Relaxed point defects in MgCd3S4 (P-43m)

Each is one defect in a periodic cell, named by the atoms that it adds and removes. Nearby atoms may have rearranged, and its site needn't be the most stable one. Unless it was free, the lattice is the bulk crystal's, which may come from another functional.

Tl in place of one Mg atom (Cd18Mg5S24Tl, charge +1), loosely relaxed in r2SCAN+rVV10:
48
Lattice="-5.7987 -5.7987 5.7987 -5.7987 5.7987 5.7987 -5.7987 0 -11.5974" pbc="T T T"
Cd -8.725 0.035 -8.663
S -10.187 -1.411 -7.194
S -7.191 1.408 -7.212
Tl -11.579 -5.784 -5.788
Cd -8.641 -2.848 -5.818
Mg -11.591 0.007 -5.794
Mg -5.78 0.012 -5.788
Cd -8.65 2.867 -5.751
S -12.991 -1.414 -4.394
S -7.189 -1.385 -4.376
S -10.183 1.412 -4.388
S -4.382 1.433 -4.391
S -10.122 -4.332 -4.329
S -13.04 4.348 -4.339
Cd -5.787 -2.887 -2.895
Cd -14.448 0.038 -2.93
Cd -8.685 0.01 -2.889
Cd -2.932 -0.027 -2.938
Cd -11.543 2.871 -2.856
Cd -11.61 -2.848 -2.849
S -15.929 -1.454 -1.453
S -10.175 -1.383 -1.394
S -4.381 -1.393 -1.4
S -13.001 1.409 -1.394
S -7.202 1.428 -1.41
S -10.179 4.4 -1.399
Cd -8.689 -2.884 0.002
Mg -11.579 0.015 0.023
Mg -5.804 0.015 -0.008
Cd -8.689 2.899 0.006
S -12.998 -1.399 1.412
S -7.208 -1.385 1.406
S -10.178 1.429 1.422
S -4.377 1.408 1.405
S -7.198 4.401 1.411
Cd -11.588 -2.892 2.906
Cd -5.765 -2.848 2.856
Cd -8.696 0.011 2.899
Cd -5.833 2.871 2.866
Cd -14.44 -0.03 2.952
S -7.246 -4.335 4.343
S -10.19 -1.387 4.387
S -12.991 1.434 4.401
S -7.197 1.414 4.397
Cd -8.736 -2.853 5.824
Mg -11.595 0.013 5.8
Cd -8.724 2.875 5.76
S -10.183 1.41 7.22

Tl in place of one Mg atom (Cd18Mg5S24Tl, charge -1), relaxed in r2SCAN+rVV10:
48
Lattice="-5.7987 -5.7987 5.7987 -5.7987 5.7987 5.7987 -5.7987 0 -11.5974" pbc="T T T"
S -7.187 1.369 -7.272
Mg -5.729 0.033 -5.887
Cd -8.617 -2.782 -5.826
Cd -8.669 2.825 -5.821
Tl -11.378 -5.532 -5.613
S -7.092 -1.293 -4.416
S -10.177 1.378 -4.386
S -9.637 -3.834 -3.831
Cd -2.971 -0.015 -2.987
Cd -5.874 -2.89 -2.887
Cd -8.697 -0.054 -2.913
Cd -14.474 -0.036 -2.896
Cd -11.624 2.825 -2.889
Cd -11.625 -2.778 -2.807
S -4.392 -1.43 -1.442
S -13.036 1.379 -1.358
S -7.206 1.407 -1.448
S -10.171 4.336 -1.443
S -10.214 -1.27 -1.303
Cd -8.688 -2.847 -0.052
Mg -5.781 0.005 -0.067
Cd -8.711 2.845 -0.014
Mg -11.646 0.046 0.106
S -10.197 -4.336 1.321
S -4.376 1.369 1.345
S -13.04 -1.442 1.427
S -7.207 -1.338 1.351
S -7.243 4.328 1.408
S -10.207 1.439 1.464
Cd -5.823 -2.855 2.84
Cd -5.81 2.815 2.849
Cd -11.577 -2.911 2.883
Cd -8.712 -0.028 2.899
Cd -2.93 -0.037 2.876
Cd -14.4 -0.02 3.006
S -7.425 -4.227 4.15
S -4.26 4.174 4.222
S -10.242 -1.38 4.388
S -4.423 -1.413 4.393
S -7.227 1.378 4.378
S -12.917 1.411 4.516
Cd -8.726 -2.874 5.773
Mg -5.799 0.005 5.793
Cd -8.757 2.838 5.776
Mg -11.589 -0.038 5.891
S -7.193 -1.413 7.172
S -10.198 1.372 7.26
S -7.36 4.192 7.317

Tl in place of one Mg atom (Cd36Mg11S48Tl, atomic moments summing to 0.7 μB), relaxed in r2SCAN+rVV10:
96
Lattice="5.7987 11.5974 5.7987 5.7987 5.7987 -11.5974 -5.7987 11.5974 -5.7987" pbc="T T T"
S 1.561 18.966 -15.833
Cd 0.01 14.448 -14.446
Cd 2.947 17.385 -14.446
S 1.412 15.982 -13.009
Cd 2.851 8.747 -11.587
Mg 0.004 11.602 -11.589
Cd 2.902 14.492 -11.596
Mg 0.002 17.398 -11.606
Cd 2.904 20.308 -11.592
S 4.381 10.188 -10.183
S 1.41 13.008 -10.187
S -1.408 15.991 -10.196
S 4.39 15.981 -10.189
S 1.409 18.808 -10.196
S 4.389 21.804 -10.183
Cd 2.856 5.807 -8.65
Cd 0.008 8.696 -8.7
Cd -2.851 11.606 -8.743
Cd 2.891 11.601 -8.691
Cd -0.002 14.498 -8.705
Cd 5.795 14.489 -8.699
Cd 2.905 17.402 -8.704
Cd 0.004 20.298 -8.698
Cd 5.798 20.304 -8.702
Cd 2.892 23.195 -8.687
Cd 5.784 8.755 -8.642
S 4.385 7.211 -7.209
S 1.4 10.192 -7.205
S 7.209 10.232 -7.165
S -1.413 13.009 -7.212
S 4.385 13.005 -7.205
S 1.421 15.977 -7.227
S 7.214 15.979 -7.213
S 4.406 18.8 -7.212
S 1.406 21.782 -7.197
S 7.182 21.819 -7.22
S 4.375 24.578 -7.171
Cd 2.898 2.897 -5.792
Mg 0.009 5.803 -5.795
Cd -2.848 8.648 -5.789
Cd 2.891 8.701 -5.8
Mg -0.011 11.599 -5.795
Mg 5.766 11.599 -5.774
Cd 8.646 14.444 -5.807
Cd 2.899 14.499 -5.795
Cd -2.847 14.553 -5.813
Mg 0.022 17.396 -5.832
Mg 5.812 17.392 -5.8
Cd 2.914 20.294 -5.808
S 1.408 7.21 -4.388
S -1.414 10.184 -4.385
S 4.37 10.179 -4.377
S 1.401 13.009 -4.39
S 7.169 12.981 -4.366
S -1.369 16.03 -4.388
S 4.401 15.983 -4.393
S 1.433 18.778 -4.43
S 7.22 18.803 -4.391
S 4.424 21.77 -4.413
S 10.04 15.839 -4.242
Cd -0.007 20.241 -2.953
Cd 0.012 2.95 -2.95
Cd -2.899 5.799 -2.899
Cd 2.905 5.803 -2.906
Cd 0.001 8.694 -2.895
Cd 2.892 11.604 -2.892
Cd 0.005 14.509 -2.894
Cd 5.791 14.497 -2.884
Cd -2.898 17.396 -2.897
Cd 2.91 17.397 -2.907
S 1.559 21.635 -1.56
S 1.413 4.389 -1.417
S -1.407 7.2 -1.406
S 4.392 7.207 -1.414
S 1.408 10.183 -1.408
S -1.378 13.022 -1.377
S 4.385 13.002 -1.393
S 1.414 16.006 -1.41
S 7.187 15.971 -1.376
S -1.409 18.813 -1.409
S 4.427 18.779 -1.424
Mg -0.002 5.786 0
Cd 2.897 8.69 -0.004
Mg 0.002 11.584 0.003
Mg 5.798 11.593 0.013
Cd 2.895 14.506 -0.002
Mg 0.003 17.409 0.003
S 1.405 7.199 1.406
S 4.385 10.179 1.414
S 1.381 13.02 1.381
S 7.207 13.004 1.421
S 4.377 16.021 1.381
S 1.413 18.816 1.413
Cd 2.852 11.583 2.851
S 4.238 13.158 4.236
Tl 5.797 11.6 5.793

Ge in place of one S atom (Cd18GeMg6S23, charge -2), loosely relaxed in r2SCAN+rVV10:
48
Lattice="-5.7987 -5.7987 5.7987 -5.7987 5.7987 5.7987 -5.7987 0 -11.5974" pbc="T T T"
Cd -8.601 0.063 -8.72
S -7.217 1.488 -7.186
Mg -5.771 0.045 -5.881
Mg -11.592 -0.003 -5.791
Cd -8.682 2.941 -5.755
Cd -8.766 -2.895 -5.672
Ge -10.294 -4.461 -4.506
S -7.136 -1.309 -4.404
S -10.185 1.421 -4.393
S -13.049 -1.297 -4.345
Cd -11.445 -2.892 -2.969
Cd -2.936 -0.036 -2.974
Cd -5.879 -2.89 -2.91
Cd -8.711 -0.022 -2.918
Cd -11.552 2.948 -2.905
Cd -5.759 2.859 -2.901
Cd -14.494 0.071 -2.788
S -4.388 -1.439 -1.43
S -7.185 1.381 -1.407
S -12.951 1.489 -1.41
S -10.134 4.355 -1.362
S -10.19 -1.306 -1.332
Cd -8.68 -2.869 -0.062
Mg -11.658 0.041 0.047
Mg -5.779 -0.03 -0.015
Cd -8.717 2.826 0.005
S -4.343 1.387 1.333
S -10.155 -4.374 1.353
S -7.192 -1.406 1.416
S -7.206 4.32 1.406
S -12.957 -1.44 1.472
S -10.209 1.401 1.471
Cd -14.569 0.129 2.833
Cd -8.715 -0.039 2.906
Cd -5.772 2.8 2.85
Cd -5.768 -2.855 2.978
S -7.285 -4.404 4.295
S -4.353 -1.291 4.336
S -4.406 4.298 4.317
S -10.173 -1.443 4.422
S -7.228 1.391 4.375
S -12.948 1.392 4.452
Mg -5.911 5.679 5.677
Cd -8.59 -2.872 5.839
Mg -11.589 -0.039 5.835
Cd -8.771 2.812 5.805
S -7.284 4.297 7.173
S -10.243 1.386 7.269

Ge in place of one S atom (Cd18GeMg6S23, charge +2), relaxed in r2SCAN+rVV10:
48
Lattice="-5.7987 -5.7987 5.7987 -5.7987 5.7987 5.7987 -5.7987 0 -11.5974" pbc="T T T"
S -7.161 -1.146 -10.029
S -7.506 1.463 -6.962
Cd -8.459 -2.54 -6.048
Mg -11.645 0.007 -5.748
Mg -5.892 0.181 -5.746
Cd -8.899 3.077 -5.646
S -12.899 -1.507 -4.333
S -7.151 -1.374 -4.33
S -10.276 1.437 -4.332
Ge -10.816 -5.541 -3.714
Cd -14.382 -0.024 -2.975
Cd -8.787 -0.03 -2.915
Cd -2.869 0.047 -2.936
Cd -11.677 2.834 -2.868
Cd -11.684 -3.216 -2.82
S -10.365 4.781 -1.707
S -10.266 -1.488 -1.509
S -7.211 1.405 -1.523
S -4.31 -1.369 -1.432
S -7.078 -4.26 -1.318
S -13.055 1.402 -1.329
Mg -11.52 -0.015 -0.051
Mg -5.813 -0.016 -0.085
Cd -8.725 -2.791 -0.025
Cd -8.487 2.771 0.092
S -4.404 1.403 1.275
S -7.187 4.475 1.325
S -10.113 -4.364 1.367
S -12.871 -1.466 1.367
S -7.209 -1.352 1.388
S -10.151 1.44 1.351
Cd -5.823 2.841 2.74
Cd -5.824 -2.899 2.816
Cd -11.453 -2.93 2.911
Cd -8.665 0.041 2.919
Cd -11.485 2.925 2.884
Cd -3.093 0.171 3.006
Cd -13.881 -0.273 3.209
S -7.178 -4.359 4.365
S -10.144 -1.37 4.398
S -4.499 -1.421 4.401
S -7.17 1.477 4.399
Mg -5.896 5.523 5.407
Cd -8.642 -2.857 5.814
Mg -11.444 0.089 5.842
Cd -8.642 2.977 5.779
S -10.045 1.499 7.243
S -10.141 -1.493 9.953

Ge in place of one S atom (Cd18GeMg6S23, charge +4), loosely relaxed in r2SCAN+rVV10:
48
Lattice="-5.7987 -5.7987 5.7987 -5.7987 5.7987 5.7987 -5.7987 0 -11.5974" pbc="T T T"
Cd -8.618 -0.037 -8.718
S -10.151 -1.366 -7.157
S -7.238 1.452 -7.22
Cd -8.316 -2.528 -5.972
Mg -11.556 0.095 -5.756
Mg -5.772 0.127 -5.769
Cd -8.724 2.924 -5.733
Ge -11.265 -5.518 -5.474
S -12.992 -1.354 -4.38
S -7.065 -1.303 -4.251
S -10.134 1.427 -4.347
Cd -3.122 0.255 -3.101
Cd -11.491 2.93 -2.908
Cd -14.474 -0.015 -2.776
Cd -8.599 0.138 -2.833
Cd -11.803 -2.536 -2.558
S -4.126 -1.385 -1.37
S -10.084 -1.278 -1.356
S -12.966 1.467 -1.403
S -10.187 4.455 -1.357
S -7.112 1.521 -1.333
Cd -8.568 -2.737 0.033
Mg -5.744 -0.027 -0.03
Mg -11.51 0.123 0.065
Cd -8.668 2.934 0.076
S -10.255 -4.107 1.322
S -4.194 1.308 1.286
S -13.036 -1.294 1.361
S -7.091 -1.348 1.528
S -10.099 1.454 1.49
S -7.202 4.414 1.656
Cd -5.58 2.682 2.68
Cd -5.801 -2.881 3.039
Cd -11.611 -2.724 2.952
Cd -8.616 0.072 2.97
Cd -11.465 2.921 2.964
Cd -14.18 -0.175 3.233
S -7.145 1.638 4.444
Mg -7.237 4.362 4.354
S -7.087 -4.602 4.516
S -10.098 -1.353 4.456
S -12.882 1.49 4.515
S -4.571 4.463 4.508
Cd -8.591 -2.877 5.771
Mg -11.57 -0.049 5.906
Cd -8.884 2.678 6.036
S -7.064 4.458 7.038
S -10.277 1.312 7.435

Ge in place of one S atom (Cd18GeMg6S23, charge +3, atomic moments summing to 0.5 μB), relaxed in r2SCAN+rVV10:
48
Lattice="-5.7987 -5.7987 5.7987 -5.7987 5.7987 5.7987 -5.7987 0 -11.5974" pbc="T T T"
S -7.108 -1.177 -10.03
Ge -5.229 0.262 -9.385
S -7.437 1.406 -7.047
Cd -8.42 -2.565 -6.071
Mg -5.86 0.131 -5.73
Cd -8.832 3.003 -5.669
S -12.948 -1.483 -4.393
S -10.221 1.39 -4.371
S -7.142 -1.394 -4.337
Cd -14.407 -0.024 -2.955
Cd -2.896 0.06 -2.971
Cd -8.732 -0.027 -2.915
Cd -11.635 2.737 -2.889
Cd -11.808 -2.938 -2.714
S -10.367 4.744 -1.742
S -10.203 -1.467 -1.474
S -7.192 1.42 -1.527
S -4.296 -1.351 -1.427
S -7.062 -4.255 -1.304
S -13.025 1.368 -1.339
Mg -5.803 0 -0.088
Cd -8.683 -2.811 0.014
Mg -11.499 -0.009 -0.015
Cd -8.421 2.716 0.168
S -4.411 1.428 1.287
S -10.14 -4.347 1.353
S -12.917 -1.436 1.362
S -7.193 -1.328 1.384
S -10.145 1.443 1.378
S -7.173 4.479 1.353
Cd -5.819 -2.875 2.798
Cd -5.777 2.891 2.778
Cd -11.47 -2.899 2.892
Cd -8.649 0.04 2.923
Cd -11.476 2.934 2.9
Cd -3.133 0.133 2.961
Cd -13.876 -0.263 3.249
S -7.22 -4.314 4.317
S -4.47 -1.443 4.398
S -10.163 -1.347 4.377
S -7.134 1.478 4.385
Mg -6.041 5.524 5.333
Cd -8.715 2.875 5.701
Cd -8.696 -2.858 5.766
Mg -5.822 -0.001 5.816
Mg -11.447 0.081 5.852
S -10.054 1.484 7.26
S -10.126 -1.453 10.058

Na in place of one Mg atom (Cd18Mg5NaS24, charge +1), relaxed in r2SCAN+rVV10:
48
Lattice="-5.7987 -5.7987 5.7987 -5.7987 5.7987 5.7987 -5.7987 0 -11.5974" pbc="T T T"
S -7.29 1.398 -7.246
S -10.278 -1.507 -7.06
Cd -8.555 -2.992 -5.965
Mg -5.823 -0.026 -5.884
Mg -11.597 0.001 -5.722
Cd -8.535 2.948 -5.651
S -7.214 -1.459 -4.473
S -4.435 1.366 -4.491
S -10.122 1.439 -4.442
Cd -8.627 0.015 -2.99
Cd -11.473 2.973 -2.976
Cd -3.005 0.006 -2.932
Cd -14.427 0.235 -2.838
Cd -5.642 2.788 -2.814
Cd -11.899 -2.583 -2.59
S -10.065 -1.414 -1.46
S -10.119 4.486 -1.505
S -4.402 -1.443 -1.418
S -12.711 1.405 -1.438
S -7.205 1.401 -1.42
S -15.641 -0.771 -0.744
Cd -8.722 2.941 -0.096
Cd -8.674 -2.936 0.032
Na -0.698 -0.066 -0.038
Mg -11.394 0.01 0.034
Mg -5.793 -0.019 -0.043
S -15.662 0.726 0.742
S -12.699 -1.472 1.439
S -7.231 -1.353 1.371
S -4.403 1.391 1.429
S -10.079 1.467 1.438
S -7.266 4.413 1.407
S -1.707 -1.647 1.669
Cd -6.184 2.594 2.629
Cd -14.289 -0.097 2.802
Cd -5.86 -2.837 2.889
Cd -8.709 -0.044 2.94
Cd -11.59 2.909 2.855
Cd -3.077 -0.085 3.011
S -7.502 -4.153 4.19
S -13.026 1.441 4.331
S -10.252 -1.338 4.431
S -7.244 1.395 4.485
Cd -8.793 -2.826 5.822
Mg -11.68 0.031 5.794
Cd -8.85 2.821 5.861
S -7.308 -1.352 7.259
S -10.311 1.348 7.29

Na in place of one Mg atom (Cd18Mg5NaS24, charge +3), loosely relaxed in r2SCAN+rVV10:
48
Lattice="-5.7987 -5.7987 5.7987 -5.7987 5.7987 5.7987 -5.7987 0 -11.5974" pbc="T T T"
S -7.287 1.383 -7.237
S -10.288 -1.501 -7.082
Cd -8.555 -2.92 -5.985
Mg -5.827 -0.032 -5.859
Mg -11.598 0.008 -5.726
Cd -8.529 2.868 -5.61
S -7.218 -1.461 -4.456
S -4.446 1.39 -4.485
S -10.141 1.42 -4.408
Cd -8.62 0.012 -2.962
Cd -3.023 -0.014 -2.966
Cd -14.416 0.267 -2.921
Cd -11.49 2.927 -2.935
Cd -5.667 2.806 -2.813
Cd -11.912 -2.581 -2.569
S -10.071 -1.418 -1.45
S -10.145 4.451 -1.474
S -4.403 -1.443 -1.438
S -12.759 1.374 -1.396
S -7.196 1.401 -1.406
S -15.58 -0.755 -0.746
Na -0.729 -0.073 -0.106
Cd -8.693 2.936 -0.076
Cd -8.68 -2.936 0.024
Mg -5.777 -0.023 -0.047
Mg -11.372 0 0.054
S -15.604 0.671 0.707
S -12.735 -1.463 1.44
S -7.241 -1.353 1.365
S -4.397 1.389 1.422
S -10.066 1.466 1.448
S -7.243 4.434 1.411
S -1.685 -1.642 1.676
Cd -6.183 2.59 2.616
Cd -11.596 2.89 2.849
Cd -5.861 -2.83 2.88
Cd -14.301 -0.153 2.884
Cd -3.073 -0.065 2.999
Cd -8.693 -0.036 2.951
S -7.558 -4.109 4.145
S -13.033 1.438 4.327
S -10.247 -1.331 4.422
S -7.229 1.403 4.482
Mg -11.673 0.047 5.788
Cd -8.819 2.854 5.81
Cd -8.817 -2.807 5.851
S -7.295 -1.358 7.255
S -10.298 1.408 7.262

Na in place of one Mg atom (Cd18Mg5NaS24, charge +2, atomic moments summing to 0.6 μB), relaxed in r2SCAN+rVV10:
48
Lattice="-5.7987 -5.7987 5.7987 -5.7987 5.7987 5.7987 -5.7987 0 -11.5974" pbc="T T T"
S -7.284 1.385 -7.251
S -10.301 -1.497 -7.073
Cd -8.546 -2.912 -6.006
Mg -5.817 -0.023 -5.873
Mg -11.614 0.005 -5.721
Cd -8.522 2.872 -5.615
S -7.21 -1.455 -4.468
S -4.432 1.38 -4.491
S -10.143 1.424 -4.42
Cd -8.618 0.015 -2.979
Cd -3.017 -0.006 -2.946
Cd -14.421 0.274 -2.918
Cd -11.484 2.946 -2.947
Cd -5.648 2.795 -2.819
Cd -11.906 -2.571 -2.568
S -10.061 -1.413 -1.458
S -10.135 4.461 -1.486
S -4.41 -1.436 -1.425
S -12.75 1.38 -1.411
S -7.2 1.405 -1.423
S -15.572 -0.757 -0.741
Cd -8.702 2.934 -0.083
Cd -8.669 -2.933 0.027
Na -0.707 -0.06 -0.046
Mg -11.372 0.005 0.04
Mg -5.795 -0.017 -0.044
S -15.577 0.685 0.709
S -12.72 -1.469 1.424
S -7.24 -1.347 1.369
S -4.407 1.387 1.431
S -10.075 1.469 1.439
S -7.256 4.424 1.412
S -1.697 -1.649 1.68
Cd -6.204 2.577 2.618
Cd -11.586 2.904 2.849
Cd -5.875 -2.828 2.881
Cd -14.272 -0.155 2.877
Cd -8.71 -0.039 2.943
Cd -3.083 -0.075 3.007
S -7.524 -4.139 4.181
S -13.023 1.443 4.327
S -10.253 -1.337 4.424
S -7.25 1.399 4.49
Cd -8.819 -2.82 5.837
Mg -11.679 0.034 5.789
Cd -8.847 2.845 5.837
S -7.308 -1.364 7.259
S -10.322 1.383 7.272

Na in place of one Mg atom (Cd36Mg11NaS48, charge -1), relaxed in r2SCAN+rVV10:
96
Lattice="5.7987 11.5974 5.7987 5.7987 5.7987 -11.5974 -5.7987 11.5974 -5.7987" pbc="T T T"
S 1.422 15.98 -13.003
Na 5.797 5.809 -11.586
Mg 0.007 11.601 -11.592
Cd 2.905 14.491 -11.604
Mg 0.008 17.399 -11.614
Cd 2.907 20.308 -11.604
S 4.38 10.189 -10.177
S 1.416 13.009 -10.187
S -1.4 15.994 -10.199
S 4.394 15.976 -10.187
S 1.414 18.81 -10.194
S 4.389 21.799 -10.185
Cd 5.818 8.716 -8.679
Cd 2.896 11.594 -8.695
Cd -0.003 14.497 -8.705
Cd 5.806 14.487 -8.695
Cd 2.912 17.404 -8.706
Cd 0.007 20.301 -8.7
Cd 5.808 20.304 -8.704
Cd 2.898 23.206 -8.693
Cd 5.785 26.079 -8.684
S 4.385 7.215 -7.203
S 1.401 10.195 -7.2
S 7.209 10.223 -7.175
S -1.401 13.015 -7.215
S 4.382 13.006 -7.203
S 1.422 15.984 -7.227
S 7.208 15.975 -7.216
S 4.404 18.803 -7.213
S 1.41 21.783 -7.202
S 7.188 21.813 -7.218
S 4.384 24.583 -7.179
Mg 0.005 5.805 -5.793
Cd 2.894 8.697 -5.805
Mg -0.015 11.6 -5.793
Mg 5.775 11.596 -5.783
Cd -2.879 14.514 -5.782
Cd 2.899 14.502 -5.794
Cd 8.685 14.477 -5.78
Mg 0.016 17.396 -5.823
Mg 5.817 17.392 -5.8
Cd 2.915 20.299 -5.798
Cd 8.684 20.309 -5.818
S 1.412 7.211 -4.385
S -1.405 10.181 -4.38
S 4.372 10.184 -4.378
S 1.405 13.012 -4.387
S 7.172 12.984 -4.375
S -1.375 16.021 -4.39
S 4.396 15.985 -4.39
S 1.425 18.784 -4.426
S 7.209 18.808 -4.387
S 4.419 21.781 -4.408
S -4.283 13.117 -4.285
S 10.089 15.883 -4.29
Cd 2.904 5.795 -2.905
Cd -0.005 8.693 -2.897
Cd -2.884 11.617 -2.886
Cd 2.892 11.605 -2.888
Cd -0.004 14.509 -2.894
Cd 5.801 14.5 -2.886
Cd -2.894 17.392 -2.896
Cd 2.906 17.407 -2.903
Cd 8.688 17.379 -2.888
Cd 0.022 20.28 -2.913
Cd 5.801 20.293 -2.902
Cd 2.911 23.179 -2.911
S 1.503 21.691 -1.505
S 1.422 4.391 -1.42
S -1.399 7.194 -1.402
S 4.396 7.208 -1.418
S 1.411 10.177 -1.406
S -1.381 13.015 -1.383
S 4.385 13.004 -1.397
S 1.414 16 -1.412
S 7.189 15.983 -1.38
S -1.411 18.804 -1.414
S 4.418 18.787 -1.417
Mg 0.003 5.772 0.001
Cd 2.904 8.688 0.004
Mg 0.002 11.584 0.001
Mg 5.798 11.593 0.016
Cd 2.895 14.505 0.007
Cd 8.697 14.495 -0.001
Mg 0.003 17.412 0.001
Cd 2.911 20.286 -0.019
S 1.406 7.194 1.404
S 4.383 10.176 1.406
S 1.386 13.01 1.384
S 7.213 13.009 1.407
S 4.382 16.014 1.387
S 1.416 18.807 1.413
Cd 2.89 11.613 2.887
Cd 5.784 14.51 2.882
Cd 2.899 17.396 2.896
S 4.293 13.108 4.288

Na in place of one Mg atom (Cd36Mg11NaS48, atomic moments summing to 0.7 μB), relaxed in r2SCAN+rVV10:
96
Lattice="5.7987 11.5974 5.7987 5.7987 5.7987 -11.5974 -5.7987 11.5974 -5.7987" pbc="T T T"
Cd -0.007 14.48 -14.473
S 1.421 15.978 -13.002
Na 5.796 5.806 -11.584
Mg 0.005 11.609 -11.588
Cd 2.907 14.492 -11.599
Mg 0.009 17.402 -11.609
Cd 2.907 20.307 -11.602
S 4.382 10.188 -10.178
S 1.414 13.011 -10.182
S -1.403 15.994 -10.194
S 4.393 15.978 -10.186
S 1.414 18.812 -10.192
S 4.387 21.802 -10.185
Cd 2.887 5.802 -8.681
Cd 0.005 8.706 -8.701
Cd 5.821 8.725 -8.678
Cd -2.885 11.6 -8.707
Cd 2.898 11.598 -8.694
Cd 0.001 14.504 -8.701
Cd 5.8 14.487 -8.698
Cd 2.909 17.403 -8.708
Cd 5.802 20.305 -8.707
Cd 2.893 23.198 -8.695
S 4.387 7.22 -7.204
S 1.403 10.195 -7.202
S 7.212 10.223 -7.174
S -1.406 13.018 -7.211
S 4.382 13.008 -7.204
S 1.422 15.988 -7.222
S 7.205 15.976 -7.217
S 4.401 18.805 -7.214
S 1.406 21.785 -7.201
S 7.182 21.815 -7.217
S 4.373 24.586 -7.179
Cd 2.897 2.906 -5.793
Mg 0.007 5.813 -5.793
Cd 2.896 8.706 -5.799
Mg -0.012 11.603 -5.79
Mg 5.773 11.598 -5.787
Cd -2.88 14.522 -5.777
Cd 2.897 14.502 -5.795
Cd 8.673 14.472 -5.79
Mg 0.012 17.397 -5.823
Mg 5.812 17.395 -5.802
Cd 2.91 20.297 -5.805
Cd 8.686 20.321 -5.821
S 1.416 7.212 -4.385
S -1.405 10.18 -4.379
S 4.374 10.188 -4.376
S 1.406 13.014 -4.385
S 7.173 12.987 -4.372
S -1.376 16.021 -4.386
S 4.396 15.986 -4.392
S 1.426 18.787 -4.423
S 7.213 18.814 -4.39
S 4.406 21.782 -4.403
S -4.283 13.111 -4.282
S 10.074 15.869 -4.277
Cd -2.898 5.799 -2.899
Cd 2.904 5.8 -2.901
Cd -0.002 8.694 -2.894
Cd 5.802 8.703 -2.902
Cd -2.878 11.616 -2.88
Cd 2.888 11.604 -2.889
Cd -0.004 14.508 -2.893
Cd 5.791 14.498 -2.888
Cd -2.899 17.391 -2.899
Cd 2.902 17.4 -2.905
Cd 0.011 20.275 -2.922
S 1.511 21.679 -1.515
S 1.42 4.389 -1.417
S -1.403 7.196 -1.404
S 4.393 7.209 -1.417
S 1.41 10.179 -1.406
S -1.382 13.017 -1.382
S 4.383 13.006 -1.399
S 1.412 16.004 -1.411
S 7.193 15.982 -1.39
S -1.414 18.808 -1.415
S 4.417 18.789 -1.426
Mg 0.002 5.78 0.002
Cd 2.899 8.688 0.001
Mg 0.001 11.586 0.001
Mg 5.794 11.596 0.013
Cd 2.89 14.506 0.003
Mg 0.001 17.413 0.001
Cd 2.92 20.283 -0.012
S 1.406 7.197 1.406
S 4.38 10.177 1.406
S 1.385 13.014 1.385
S 7.208 13.014 1.414
S 4.381 16.014 1.384
S 1.417 18.81 1.416
Cd 2.881 11.611 2.881
Cd 5.779 14.522 2.887
S 4.289 13.101 4.288

Bi in place of one S atom (BiCd18Mg6S23, charge +1), relaxed in r2SCAN+rVV10:
48
Lattice="-5.7987 -5.7987 5.7987 -5.7987 5.7987 5.7987 -5.7987 0 -11.5974" pbc="T T T"
Cd -8.82 -0.094 -8.53
S -7.468 1.501 -7.104
S -10.149 -1.598 -6.933
Mg -5.81 0.149 -6.004
Mg -11.605 -0.043 -5.724
Cd -8.882 2.995 -5.672
Cd -8.585 -3.129 -5.494
S -7.063 -1.358 -4.511
S -10.261 1.425 -4.301
Bi -10.669 -4.725 -4.105
Cd -8.623 -0.011 -3.042
Cd -2.917 0.061 -2.987
Cd -5.673 -2.729 -2.94
Cd -11.647 3.014 -2.927
Cd -14.521 0.101 -2.811
Cd -11.797 -2.663 -2.595
S -10.258 5.028 -2.085
S -7.097 1.355 -1.521
S -4.255 -1.38 -1.411
S -10.033 -1.325 -1.413
S -12.931 1.466 -1.383
Mg -11.47 0.047 -0.075
Cd -8.622 -2.871 -0.011
Mg -5.736 -0.059 -0.028
Cd -8.387 2.612 0.151
S -10.155 -4.39 1.278
S -12.834 -1.468 1.263
S -1.714 -1.551 1.439
S -7.156 -1.395 1.432
S -4.39 1.32 1.442
S -10.152 1.443 1.419
S -7.211 4.386 1.385
Cd -13.858 0.25 2.692
Cd -11.472 -2.91 2.84
Cd -8.676 -0.036 2.921
Cd -5.785 2.831 2.859
Cd -5.775 -2.845 2.99
S -4.455 4.372 4.329
S -7.28 -4.358 4.37
S -10.15 -1.45 4.404
S -7.174 1.364 4.397
S -12.768 1.557 4.444
Mg -6.264 5.387 5.523
Mg -11.546 -0.047 5.801
Cd -8.826 2.681 5.774
Cd -8.707 -2.932 5.909
S -7.3 -1.346 7.283
S -10.292 1.367 7.296

Bi in place of one S atom (BiCd18Mg6S23, charge +3), loosely relaxed in r2SCAN+rVV10:
48
Lattice="-5.7987 -5.7987 5.7987 -5.7987 5.7987 5.7987 -5.7987 0 -11.5974" pbc="T T T"
Cd -8.658 0.01 -8.677
S -10.188 -1.282 -7.174
S -7.212 1.501 -7.232
Cd -8.786 -2.984 -5.853
Mg -5.846 0.044 -5.801
Mg -11.547 0.157 -5.791
Cd -8.692 2.933 -5.714
Bi -10.794 -5.012 -5.197
S -7.238 -1.451 -4.459
S -12.959 -1.338 -4.423
S -10.121 1.449 -4.343
Cd -3.054 0.018 -3.078
Cd -5.748 -2.787 -2.941
Cd -8.571 0.041 -2.935
Cd -11.568 2.924 -2.937
Cd -14.391 0.056 -2.83
Cd -11.814 -2.45 -2.539
S -10.207 4.483 -1.451
S -4.231 -1.394 -1.37
S -12.89 1.441 -1.397
S -7.136 1.481 -1.41
S -10.032 -1.296 -1.336
S -16.022 -1.162 -1.16
Cd -8.731 2.913 -0.068
Mg -5.757 0.007 -0.039
Cd -8.602 -2.826 0.074
Mg -11.469 0.127 0.056
S -4.255 1.38 1.323
S -10.216 -4.287 1.359
S -12.954 -1.317 1.381
S -7.223 4.419 1.427
S -7.135 -1.327 1.486
S -10.09 1.5 1.484
Cd -5.871 2.673 2.56
Cd -11.538 -2.805 2.924
Cd -5.789 -2.8 3.017
Cd -8.589 0.136 2.962
Cd -14.121 -0.199 3.24
S -10.056 -1.36 4.393
S -12.869 1.529 4.461
S -7.175 1.732 4.488
S -6.973 -4.52 4.615
Mg -6.934 4.478 4.918
Cd -8.604 -2.875 5.782
Mg -11.551 -0.042 5.792
Cd -9.075 2.677 6.074
S -7.439 4.176 7.251
S -10.395 1.218 7.468
